Relaxed structures from a DFT study of Al vacancy in Cu3Al (Pmmn)

They can include metastable forms and reference structures, such as a clean host or a free molecule. Learned potentials proposed many of the starting structures, and made any amorphous part.

A periodic cell (Al31Cu96), relaxed in r2SCAN:
127
Lattice="8.3747 0 8.9542 8.3747 0 -8.9542 8.3747 10.2772 0" pbc="T T T"
Al 10.468 2.56 -7.452
Al 14.652 7.715 -7.453
Cu 8.374 2.551 -5.971
Cu 12.566 2.567 -5.967
Al 12.564 5.137 -5.98
Cu 12.559 7.708 -5.966
Cu 16.749 7.733 -5.982
Cu 16.749 10.275 -5.974
Cu 6.289 1.272 -5.217
Cu 10.459 1.271 -5.218
Cu 10.465 3.851 -5.214
Cu 14.657 3.857 -5.211
Cu 10.47 6.416 -5.208
Cu 14.662 6.418 -5.208
Cu 14.659 9.001 -5.216
Cu 18.838 9.002 -5.216
Cu 8.374 1.271 -3.756
Cu 16.749 6.431 -3.752
Cu 16.749 8.992 -3.759
Cu 12.567 1.294 -3.746
Cu 8.374 3.838 -3.745
Cu 12.567 3.843 -3.746
Cu 12.569 6.42 -3.742
Cu 12.552 8.993 -3.742
Al 6.275 2.563 -2.981
Al 10.473 2.563 -2.981
Cu 10.464 5.138 -2.992
Cu 14.672 5.115 -2.974
Al 10.47 7.713 -2.978
Al 14.652 7.702 -2.982
Al 18.846 7.702 -2.982
Cu 14.66 10.271 -3.001
Cu 18.837 10.271 -3.001
Al 14.702 2.572 -2.935
Al 4.189 -0.001 -1.505
Al 12.559 0 -1.505
Cu 4.175 2.568 -1.489
Cu 8.374 2.563 -1.5
Cu 12.573 2.568 -1.489
Al 8.374 5.143 -1.512
Al 12.557 5.137 -1.504
Al 16.749 5.051 -1.521
Cu 8.374 7.731 -1.494
Cu 12.56 7.707 -1.491
Cu 16.749 7.686 -1.504
Cu 20.937 7.707 -1.491
Al 16.749 10.267 -1.503
Cu 2.09 1.286 -0.715
Cu 6.281 1.277 -0.743
Cu 10.468 1.277 -0.743
Cu 14.658 1.286 -0.714
Cu 6.282 3.857 -0.74
Cu 10.467 3.857 -0.74
Cu 14.655 3.851 -0.715
Cu 18.842 3.852 -0.716
Cu 6.283 6.426 -0.737
Cu 10.465 6.426 -0.737
Cu 14.665 6.407 -0.736
Cu 18.833 6.407 -0.736
Cu 10.458 9.008 -0.734
Cu 14.658 8.988 -0.743
Cu 18.84 8.988 -0.743
Cu 23.04 9.009 -0.734
Cu 4.198 1.286 0.737
Cu 8.374 1.287 0.722
Cu 12.55 1.286 0.737
Cu 16.749 1.29 0.744
Cu 4.197 3.848 0.737
Cu 12.551 3.848 0.738
Cu 16.749 3.831 0.716
Cu 8.374 3.851 0.721
Cu 8.374 6.439 0.714
Cu 12.568 6.425 0.729
Cu 16.749 6.404 0.721
Cu 20.93 6.425 0.729
Cu 8.374 9.009 0.736
Cu 12.56 8.99 0.729
Cu 16.749 8.968 0.722
Cu 20.937 8.99 0.729
Cu 2.084 0 1.499
Cu 14.664 0 1.5
Al 6.285 2.57 1.497
Al 10.463 2.57 1.497
Al 14.655 2.56 1.503
Cu 6.284 5.146 1.484
Cu 10.464 5.146 1.484
Cu 14.659 5.13 1.495
Cu 18.838 5.13 1.494
Al 10.471 7.715 1.501
Al 14.656 7.702 1.501
Al 18.842 7.702 1.501
Cu 14.663 10.27 1.48
Cu 18.835 10.27 1.48
Al 8.374 5.155 2.95
Al 4.194 0 2.974
Al 12.554 0 2.974
Cu 8.374 2.571 2.971
Cu 12.557 2.567 2.987
Al 12.559 5.137 2.974
Al 16.749 5.128 2.982
Cu 12.564 7.708 2.988
Cu 16.749 7.698 2.981
Al 16.749 10.268 2.954
Cu 6.285 1.285 3.742
Cu 10.464 1.285 3.742
Cu 10.466 3.858 3.744
Cu 14.658 3.851 3.74
Cu 10.461 6.418 3.746
Cu 14.653 6.416 3.746
Cu 14.664 9.001 3.748
Cu 18.834 9.001 3.748
Cu 8.374 1.29 5.18
Cu 12.556 1.294 5.208
Cu 12.556 3.843 5.208
Cu 8.373 3.853 5.171
Cu 12.554 6.42 5.212
Cu 16.749 6.431 5.205
Cu 12.571 8.993 5.212
Cu 16.749 8.993 5.217
Cu 6.298 0.027 5.981
Cu 10.451 0.027 5.981
Al 10.421 2.572 6.018
Cu 10.451 5.115 5.98
Cu 14.659 5.139 5.963
Al 14.653 7.713 5.977
Al 8.374 0.091 7.446
Al 12.566 5.137 7.45

A periodic cell (Al31Cu96), relaxed in r2SCAN:
127
Lattice="8.3747 0 8.9542 8.3747 0 -8.9542 8.3747 10.2772 0" pbc="T T T"
Al 14.659 7.704 -7.454
Al 10.517 2.561 -7.412
Cu 8.385 2.551 -5.973
Al 12.563 5.048 -5.991
Cu 12.559 7.684 -5.977
Cu 16.75 7.726 -5.974
Cu 16.744 10.274 -5.989
Cu 6.29 1.27 -5.223
Cu 10.457 1.276 -5.199
Cu 10.469 3.843 -5.197
Cu 14.657 3.854 -5.191
Cu 10.475 6.402 -5.21
Cu 14.649 6.412 -5.214
Cu 14.66 8.994 -5.222
Cu 18.843 9.015 -5.219
Cu 8.366 1.272 -3.755
Cu 12.561 1.304 -3.753
Cu 12.562 3.834 -3.752
Cu 12.561 6.406 -3.756
Cu 16.743 6.434 -3.754
Cu 12.561 8.97 -3.757
Cu 16.752 9.004 -3.763
Cu 8.367 3.839 -3.748
Cu 10.467 0.001 -2.992
Al 6.279 2.565 -2.986
Al 10.469 2.564 -2.979
Al 14.655 2.571 -2.975
Cu 10.469 5.131 -2.985
Cu 14.653 5.138 -2.983
Al 10.466 7.703 -2.977
Al 14.657 7.709 -2.98
Al 18.839 7.713 -2.981
Cu 14.656 10.271 -3.005
Al 12.564 0 -1.493
Cu 4.187 2.568 -1.507
Cu 8.373 2.564 -1.496
Cu 12.563 2.569 -1.486
Cu 16.75 2.567 -1.484
Al 8.373 5.134 -1.509
Al 12.561 5.138 -1.49
Al 16.751 5.141 -1.508
Cu 8.374 7.708 -1.481
Cu 12.561 7.702 -1.497
Cu 16.748 7.711 -1.493
Cu 20.936 7.713 -1.497
Al 12.561 10.269 -1.529
Al 16.747 10.276 -1.499
Cu 2.093 1.283 -0.735
Cu 6.282 1.283 -0.739
Cu 10.469 1.279 -0.738
Cu 14.656 1.279 -0.734
Cu 6.282 3.852 -0.735
Cu 10.468 3.857 -0.735
Cu 14.654 3.858 -0.732
Cu 18.843 3.852 -0.733
Cu 6.276 6.412 -0.727
Cu 10.464 6.421 -0.73
Cu 14.66 6.421 -0.732
Cu 18.846 6.412 -0.729
Cu 10.472 9.004 -0.728
Cu 14.65 9.003 -0.732
Cu 18.838 8.994 -0.736
Cu 23.035 8.994 -0.731
Cu 4.191 1.288 0.697
Cu 8.369 1.296 0.732
Cu 12.559 1.287 0.739
Cu 16.756 1.29 0.746
Cu 4.189 3.847 0.697
Cu 8.37 3.842 0.731
Cu 12.56 3.849 0.74
Cu 16.755 3.847 0.725
Cu 8.366 6.415 0.728
Cu 12.563 6.439 0.731
Cu 16.757 6.421 0.735
Cu 20.936 6.42 0.734
Cu 8.383 8.997 0.75
Cu 12.564 8.997 0.734
Cu 16.74 8.991 0.736
Cu 20.934 8.978 0.731
Cu 2.103 0.025 1.509
Cu 6.27 0.026 1.502
Al 6.237 2.57 1.544
Al 10.461 2.57 1.501
Al 14.66 2.562 1.501
Cu 6.267 5.112 1.505
Cu 10.469 5.147 1.488
Cu 14.654 5.14 1.488
Cu 18.858 5.108 1.505
Al 10.465 7.723 1.5
Al 14.66 7.715 1.501
Al 18.838 7.696 1.5
Cu 18.84 10.271 1.482
Cu 23.036 10.273 1.49
Al 8.379 0 2.975
Al 4.193 0.091 2.961
Cu 8.364 2.572 2.989
Cu 12.56 2.567 2.984
Al 8.378 5.146 2.972
Al 12.562 5.148 2.973
Al 16.746 5.129 2.971
Cu 12.564 7.733 2.978
Cu 16.75 7.705 2.987
Al 20.93 10.267 2.97
Cu 10.464 1.28 3.736
Cu 10.466 3.863 3.739
Cu 14.658 3.854 3.736
Cu 10.468 6.432 3.737
Cu 14.655 6.423 3.74
Cu 14.651 9.007 3.742
Cu 18.842 8.987 3.738
Cu 6.284 1.288 3.761
Cu 8.382 1.29 5.219
Cu 12.561 1.286 5.196
Cu 8.382 3.855 5.213
Cu 12.561 3.853 5.199
Cu 12.562 6.446 5.198
Cu 16.753 6.42 5.204
Cu 12.562 9.01 5.197
Cu 16.745 8.987 5.211
Cu 6.28 0.002 5.968
Al 10.47 2.571 5.973
Cu 10.469 5.148 5.959
Cu 14.654 5.14 5.959
Al 14.658 7.707 5.978
Cu 18.844 10.271 5.957
Al 12.562 5.146 7.429
Al 8.376 -0.001 7.456

A periodic cell (Al31Cu96), relaxed in r2SCAN:
127
Lattice="8.3747 0 8.9542 8.3747 0 -8.9542 8.3747 10.2772 0" pbc="T T T"
Al 10.469 2.562 -7.465
Al 14.654 7.716 -7.453
Cu 8.376 -0.001 -5.99
Cu 8.379 2.544 -5.979
Cu 12.563 2.566 -5.972
Al 12.564 5.138 -5.981
Cu 12.557 7.705 -5.962
Cu 16.754 7.732 -5.978
Cu 6.284 1.272 -5.222
Cu 10.46 1.256 -5.211
Cu 10.468 3.831 -5.203
Cu 14.653 3.861 -5.208
Cu 10.467 6.398 -5.201
Cu 14.661 6.427 -5.211
Cu 14.658 9.005 -5.222
Cu 18.835 9.02 -5.212
Cu 8.378 1.263 -3.779
Cu 12.561 1.282 -3.765
Cu 8.382 3.827 -3.751
Cu 16.757 6.449 -3.75
Cu 16.753 9.012 -3.778
Cu 12.554 3.838 -3.745
Cu 12.559 6.419 -3.742
Cu 12.563 8.986 -3.742
Cu 6.294 0 -2.999
Al 10.467 2.473 -2.972
Al 6.278 2.564 -2.979
Al 14.66 2.571 -2.977
Cu 10.467 5.111 -2.98
Cu 14.656 5.142 -2.989
Al 10.468 7.696 -2.975
Al 14.652 7.712 -2.98
Al 18.842 7.803 -2.972
Al 4.19 0 -1.505
Al 8.419 0 -1.541
Al 12.52 0 -1.546
Cu 8.389 2.537 -1.511
Cu 12.545 2.543 -1.508
Cu 4.184 2.574 -1.488
Cu 16.752 2.573 -1.483
Al 8.371 5.125 -1.508
Al 12.565 5.129 -1.502
Al 16.746 5.151 -1.508
Cu 8.376 7.704 -1.484
Cu 12.558 7.703 -1.488
Cu 16.764 7.739 -1.512
Cu 20.921 7.734 -1.507
Cu 2.092 1.279 -0.739
Cu 6.285 1.274 -0.738
Cu 10.467 1.279 -0.705
Cu 14.652 1.274 -0.735
Cu 10.466 3.849 -0.737
Cu 6.292 3.852 -0.739
Cu 14.648 3.851 -0.736
Cu 18.842 3.869 -0.732
Cu 6.273 6.425 -0.736
Cu 10.467 6.408 -0.731
Cu 14.666 6.425 -0.74
Cu 18.841 6.427 -0.738
Cu 10.466 8.997 -0.739
Cu 14.66 9.003 -0.738
Cu 18.842 8.998 -0.706
Cu 23.026 9.003 -0.735
Cu 4.188 1.288 0.733
Cu 8.375 1.287 0.732
Cu 12.559 1.284 0.731
Cu 16.748 1.284 0.742
Cu 8.38 3.843 0.726
Cu 12.556 3.842 0.727
Cu 4.192 3.852 0.73
Cu 16.746 3.855 0.723
Cu 8.371 6.421 0.723
Cu 12.566 6.425 0.73
Cu 16.755 6.433 0.725
Cu 20.93 6.435 0.726
Cu 8.374 8.991 0.742
Cu 12.562 8.989 0.733
Cu 16.75 8.99 0.732
Cu 20.933 8.993 0.731
Cu 2.083 -0.001 1.493
Cu 6.287 -0.001 1.485
Cu 10.464 0 1.5
Cu 14.66 0 1.491
Al 6.285 2.57 1.5
Al 10.467 2.579 1.523
Al 14.654 2.561 1.501
Cu 6.282 5.142 1.489
Cu 10.468 5.147 1.496
Cu 14.656 5.135 1.488
Cu 18.842 5.13 1.496
Al 10.469 7.714 1.489
Al 14.659 7.706 1.499
Al 18.841 7.698 1.522
Al 4.193 0 2.971
Al 8.377 0 2.979
Al 12.556 0 2.977
Cu 8.377 2.578 2.992
Cu 12.557 2.572 2.992
Al 12.564 5.139 2.974
Al 16.747 5.125 2.972
Al 8.373 5.151 2.972
Cu 12.563 7.711 2.982
Cu 16.752 7.699 2.992
Cu 6.293 1.282 3.736
Cu 14.661 3.849 3.744
Cu 14.653 6.415 3.746
Cu 14.667 8.994 3.736
Cu 10.466 1.284 3.751
Cu 10.467 3.878 3.754
Cu 10.468 6.445 3.751
Cu 18.84 8.993 3.751
Cu 8.375 1.293 5.217
Cu 12.563 1.29 5.212
Cu 8.377 3.863 5.211
Cu 12.559 3.858 5.212
Cu 12.555 6.439 5.209
Cu 16.752 6.413 5.21
Cu 12.561 8.995 5.189
Cu 16.749 8.984 5.217
Cu 6.272 0 5.96
Cu 10.467 0 5.968
Al 10.468 2.58 5.98
Cu 14.657 5.134 5.965
Cu 10.467 5.165 5.974
Al 14.66 7.705 5.977
Al 8.369 0 7.453
Al 12.566 5.147 7.452

A periodic cell (Al31Cu96), relaxed in r2SCAN:
127
Lattice="8.3747 0 8.9542 8.3747 0 -8.9542 8.3747 10.2772 0" pbc="T T T"
Al 14.651 7.719 -7.455
Al 10.425 2.562 -7.412
Cu 8.375 0.056 -5.989
Cu 12.556 2.569 -5.967
Al 12.566 5.139 -5.982
Cu 12.561 7.711 -5.967
Cu 16.75 7.736 -5.982
Cu 6.298 1.279 -5.211
Cu 10.452 1.28 -5.211
Cu 10.468 3.848 -5.198
Cu 14.658 3.864 -5.213
Cu 10.462 6.407 -5.209
Cu 14.659 6.431 -5.216
Cu 14.671 9.015 -5.221
Cu 18.83 9.015 -5.221
Cu 8.375 1.288 -3.773
Cu 8.375 3.83 -3.756
Cu 16.75 6.449 -3.759
Cu 16.75 9.019 -3.773
Cu 12.569 1.289 -3.743
Cu 12.57 3.849 -3.742
Cu 12.558 6.424 -3.748
Cu 12.564 8.989 -3.748
Cu 6.29 0.002 -3
Cu 10.461 0.002 -2.999
Al 6.285 2.564 -2.984
Al 10.466 2.564 -2.984
Al 14.659 2.571 -2.977
Cu 10.466 5.131 -2.985
Cu 14.66 5.145 -2.991
Al 10.469 7.702 -2.974
Al 14.655 7.713 -2.982
Al 18.845 7.713 -2.981
Al 4.187 0 -1.506
Al 8.376 0 -1.495
Al 12.564 0 -1.506
Cu 4.187 2.568 -1.491
Cu 8.375 2.566 -1.493
Cu 12.564 2.569 -1.492
Cu 16.749 2.567 -1.491
Al 8.375 5.138 -1.498
Al 12.565 5.137 -1.502
Al 16.75 5.148 -1.526
Cu 8.375 7.708 -1.486
Cu 12.562 7.705 -1.49
Cu 16.75 7.717 -1.504
Cu 20.938 7.706 -1.489
Cu 2.092 1.283 -0.729
Cu 6.285 1.278 -0.742
Cu 10.466 1.279 -0.741
Cu 14.659 1.283 -0.728
Cu 6.285 3.856 -0.738
Cu 10.466 3.855 -0.738
Cu 14.658 3.853 -0.729
Cu 18.842 3.853 -0.73
Cu 6.279 6.419 -0.73
Cu 10.472 6.418 -0.729
Cu 14.664 6.414 -0.729
Cu 18.837 6.414 -0.729
Cu 10.465 9.001 -0.73
Cu 14.655 8.996 -0.739
Cu 18.845 8.996 -0.738
Cu 23.035 9.002 -0.729
Cu 4.188 1.292 0.731
Cu 8.376 1.29 0.736
Cu 12.563 1.292 0.732
Cu 16.75 1.285 0.738
Cu 4.184 3.842 0.732
Cu 12.566 3.841 0.732
Cu 8.375 3.851 0.736
Cu 16.75 3.852 0.701
Cu 8.375 6.435 0.725
Cu 12.573 6.421 0.735
Cu 16.75 6.421 0.733
Cu 20.927 6.421 0.735
Cu 12.56 8.993 0.734
Cu 16.749 8.976 0.73
Cu 20.939 8.993 0.734
Cu 8.375 9.006 0.753
Cu 2.079 0.018 1.506
Cu 14.672 0.018 1.507
Al 6.279 2.57 1.5
Al 10.472 2.57 1.5
Al 14.7 2.562 1.544
Cu 6.284 5.143 1.486
Cu 10.467 5.142 1.488
Cu 14.672 5.111 1.506
Cu 18.828 5.111 1.506
Al 10.475 7.719 1.498
Al 14.655 7.698 1.5
Al 18.844 7.698 1.501
Cu 14.663 10.274 1.484
Cu 18.836 10.272 1.484
Al 4.195 0.001 2.971
Al 12.555 0.001 2.972
Cu 8.376 2.569 2.984
Cu 12.569 2.568 2.988
Al 12.56 5.138 2.973
Al 16.75 5.05 2.967
Al 8.376 5.152 2.97
Cu 12.565 7.71 2.986
Cu 16.749 7.684 2.98
Al 16.749 10.268 2.975
Cu 6.283 1.28 3.74
Cu 10.466 1.279 3.739
Cu 10.469 3.863 3.742
Cu 10.466 6.43 3.738
Cu 14.663 6.407 3.745
Cu 14.662 8.989 3.739
Cu 18.837 8.989 3.74
Cu 14.658 3.849 3.757
Cu 8.375 1.288 5.209
Cu 12.556 1.288 5.211
Cu 12.555 3.849 5.213
Cu 8.375 3.855 5.2
Cu 12.567 6.425 5.206
Cu 16.751 6.409 5.2
Cu 12.562 8.99 5.205
Cu 16.75 8.973 5.208
Al 10.466 2.572 5.977
Cu 10.466 5.146 5.964
Cu 14.66 5.132 5.968
Al 14.656 7.703 5.979
Cu 14.66 10.274 5.963
Cu 18.839 10.274 5.962
Al 16.75 10.273 7.444
Al 12.561 5.137 7.453

A periodic cell (Al31Cu96), relaxed in r2SCAN:
127
Lattice="8.3747 0 8.9542 8.3747 0 -8.9542 8.3747 10.2772 0" pbc="T T T"
Al 10.433 2.589 -7.469
Al 14.658 7.718 -7.448
Cu 8.375 2.532 -5.962
Cu 12.561 2.563 -5.971
Al 12.566 5.135 -5.981
Cu 12.555 7.704 -5.972
Cu 16.751 7.725 -5.972
Cu 16.75 10.272 -5.991
Cu 6.29 1.271 -5.222
Cu 10.46 1.27 -5.223
Cu 10.454 3.854 -5.241
Cu 14.661 3.861 -5.202
Cu 10.463 6.413 -5.216
Cu 14.66 6.425 -5.208
Cu 14.662 9.002 -5.215
Cu 18.838 9.003 -5.216
Cu 8.376 3.843 -3.757
Cu 12.559 3.846 -3.75
Cu 16.75 9.004 -3.764
Cu 8.375 1.268 -3.746
Cu 12.563 1.287 -3.748
Cu 12.561 6.427 -3.748
Cu 16.75 6.434 -3.739
Cu 12.56 8.986 -3.745
Cu 6.283 0.001 -2.997
Cu 10.468 0.001 -2.997
Al 6.286 2.569 -2.991
Al 10.464 2.569 -2.991
Al 14.658 2.568 -2.967
Cu 10.463 5.133 -2.999
Cu 14.659 5.139 -2.983
Al 10.467 7.702 -2.976
Al 14.659 7.71 -2.975
Al 18.84 7.711 -2.975
Al 4.179 0.004 -1.502
Al 12.571 0.003 -1.503
Cu 4.195 2.568 -1.495
Cu 8.375 2.568 -1.494
Cu 12.555 2.568 -1.495
Al 8.375 5.138 -1.513
Al 12.557 5.139 -1.506
Al 16.75 5.127 -1.461
Cu 8.375 7.711 -1.491
Cu 12.565 7.706 -1.491
Cu 16.75 7.71 -1.49
Cu 20.935 7.706 -1.49
Al 16.75 10.273 -1.498
Cu 16.75 2.579 -1.448
Cu 2.083 1.295 -0.723
Cu 6.284 1.279 -0.74
Cu 10.467 1.279 -0.74
Cu 14.667 1.295 -0.723
Cu 6.282 3.86 -0.735
Cu 10.467 3.861 -0.735
Cu 14.663 3.86 -0.728
Cu 18.836 3.861 -0.729
Cu 6.285 6.422 -0.734
Cu 10.464 6.421 -0.734
Cu 14.664 6.408 -0.73
Cu 18.835 6.408 -0.73
Cu 10.467 9.001 -0.731
Cu 14.654 8.998 -0.738
Cu 18.845 8.998 -0.737
Cu 23.032 9.002 -0.73
Cu 4.189 1.289 0.736
Cu 8.375 1.299 0.734
Cu 12.561 1.29 0.735
Cu 4.178 3.85 0.73
Cu 12.572 3.85 0.73
Cu 8.375 3.85 0.735
Cu 8.375 6.418 0.725
Cu 12.556 6.432 0.729
Cu 16.749 6.424 0.735
Cu 20.943 6.432 0.73
Cu 8.375 8.977 0.743
Cu 12.563 8.991 0.731
Cu 16.75 9.003 0.728
Cu 20.937 8.991 0.731
Cu 16.749 1.292 0.754
Cu 2.083 0.006 1.494
Cu 6.287 0.001 1.488
Cu 10.463 0.002 1.489
Cu 14.666 0.006 1.495
Al 6.278 2.574 1.503
Al 10.472 2.574 1.503
Al 14.69 2.589 1.486
Cu 6.28 5.14 1.494
Cu 10.469 5.14 1.495
Cu 14.663 5.141 1.478
Cu 18.836 5.141 1.478
Al 10.467 7.717 1.505
Al 14.658 7.708 1.493
Al 18.841 7.708 1.494
Al 16.75 5.099 2.929
Cu 8.375 2.573 2.993
Cu 12.562 2.564 2.983
Al 8.375 5.15 2.98
Al 12.559 5.134 2.973
Cu 12.569 7.704 2.982
Cu 16.75 7.699 2.972
Al 12.568 10.276 2.971
Al 16.75 10.274 2.974
Al 20.932 10.276 2.971
Cu 6.286 1.278 3.745
Cu 10.464 1.277 3.745
Cu 14.671 3.854 3.713
Cu 10.466 6.425 3.746
Cu 14.661 6.413 3.738
Cu 14.662 8.992 3.742
Cu 18.838 8.992 3.742
Cu 10.463 3.861 3.753
Cu 8.375 1.284 5.212
Cu 12.562 1.287 5.206
Cu 12.565 3.847 5.204
Cu 8.375 3.852 5.228
Cu 12.564 6.428 5.207
Cu 16.75 6.417 5.193
Cu 12.565 8.986 5.208
Cu 16.75 8.98 5.21
Al 10.467 2.568 5.987
Cu 10.467 5.14 5.971
Cu 14.661 5.132 5.955
Al 14.658 7.703 5.978
Cu 14.662 10.276 5.97
Cu 18.838 10.276 5.97
Al 12.567 5.139 7.449
Al 8.375 0.005 7.462

A periodic cell (Al31Cu96), relaxed in r2SCAN:
127
Lattice="8.3747 0 8.9542 8.3747 0 -8.9542 8.3747 10.2772 0" pbc="T T T"
Al 14.653 7.715 -7.453
Al 10.468 2.479 -7.444
Cu 8.402 0 -6.003
Cu 8.384 2.533 -5.983
Cu 12.548 2.54 -5.983
Al 12.564 5.127 -5.98
Cu 12.558 7.703 -5.966
Cu 16.758 7.743 -5.983
Cu 6.29 1.272 -5.219
Cu 10.457 1.269 -5.195
Cu 10.465 3.842 -5.218
Cu 14.648 3.852 -5.213
Cu 10.467 6.404 -5.208
Cu 14.661 6.423 -5.216
Cu 14.664 9.004 -5.219
Cu 18.832 9.008 -5.195
Cu 8.376 1.271 -3.762
Cu 8.378 3.839 -3.755
Cu 12.557 3.842 -3.752
Cu 16.753 6.437 -3.755
Cu 16.75 9.005 -3.762
Cu 12.561 1.284 -3.749
Cu 12.564 6.424 -3.748
Cu 12.559 8.987 -3.746
Cu 6.283 0 -2.999
Cu 10.463 0 -2.99
Al 6.284 2.566 -2.982
Al 10.467 2.573 -2.965
Al 14.656 2.569 -2.975
Cu 10.467 5.139 -2.985
Cu 14.656 5.139 -2.99
Al 10.467 7.704 -2.986
Al 14.659 7.71 -2.982
Al 18.841 7.704 -2.965
Al 4.185 0 -1.505
Al 8.376 0 -1.498
Al 12.562 0 -1.503
Cu 4.186 2.567 -1.495
Cu 8.378 2.57 -1.493
Cu 12.56 2.573 -1.487
Cu 16.753 2.562 -1.483
Al 8.374 5.139 -1.508
Al 12.563 5.14 -1.504
Al 16.748 5.137 -1.508
Cu 8.378 7.714 -1.484
Cu 12.56 7.71 -1.495
Cu 16.753 7.706 -1.493
Cu 20.934 7.703 -1.487
Cu 2.094 1.264 -0.725
Cu 6.29 1.28 -0.744
Cu 10.467 1.281 -0.733
Cu 14.652 1.278 -0.735
Cu 18.843 3.839 -0.722
Cu 6.279 3.856 -0.734
Cu 10.467 3.873 -0.726
Cu 14.66 3.855 -0.729
Cu 6.286 6.422 -0.729
Cu 10.469 6.437 -0.722
Cu 14.654 6.421 -0.734
Cu 18.841 6.403 -0.726
Cu 10.468 9.012 -0.725
Cu 14.664 8.996 -0.744
Cu 18.842 8.995 -0.733
Cu 23.026 8.998 -0.735
Cu 4.191 1.282 0.715
Cu 8.374 1.292 0.735
Cu 12.559 1.289 0.734
Cu 16.756 1.274 0.74
Cu 4.182 3.838 0.732
Cu 16.757 3.841 0.728
Cu 8.377 3.856 0.733
Cu 12.558 3.856 0.735
Cu 8.383 6.435 0.728
Cu 12.557 6.438 0.732
Cu 16.752 6.42 0.733
Cu 20.933 6.42 0.735
Cu 8.381 9.003 0.74
Cu 12.565 8.994 0.715
Cu 16.749 8.984 0.735
Cu 20.933 8.987 0.734
Cu 6.277 0 1.483
Cu 10.463 0 1.486
Cu 14.667 0 1.493
Al 6.287 2.571 1.501
Al 10.466 2.579 1.501
Al 14.653 2.561 1.501
Cu 6.283 5.142 1.49
Cu 14.658 5.135 1.49
Cu 18.842 5.114 1.499
Cu 10.467 5.162 1.499
Al 14.662 7.705 1.501
Al 18.841 7.697 1.501
Al 10.468 7.797 1.51
Al 4.156 0 2.933
Al 8.37 0 2.975
Al 12.557 0 2.972
Cu 8.377 2.575 2.989
Cu 12.558 2.573 2.988
Al 12.564 5.149 2.974
Al 16.746 5.125 2.974
Al 8.371 5.151 2.974
Cu 12.548 7.736 2.971
Cu 16.752 7.701 2.989
Cu 6.281 1.275 3.743
Cu 10.465 1.282 3.736
Cu 10.467 3.872 3.746
Cu 14.661 3.853 3.738
Cu 10.466 6.434 3.736
Cu 14.648 6.424 3.742
Cu 14.656 9.001 3.743
Cu 18.84 8.994 3.736
Cu 8.377 1.29 5.215
Cu 12.559 1.29 5.208
Cu 8.371 3.853 5.206
Cu 12.564 3.852 5.206
Cu 12.557 6.434 5.202
Cu 16.745 6.424 5.206
Cu 12.561 8.992 5.205
Cu 16.752 8.987 5.215
Cu 6.282 0 5.965
Cu 10.468 0 5.96
Al 10.467 2.572 5.968
Cu 10.467 5.137 5.97
Cu 14.656 5.137 5.964
Al 14.656 7.707 5.979
Al 8.377 0 7.457
Al 12.563 5.137 7.45
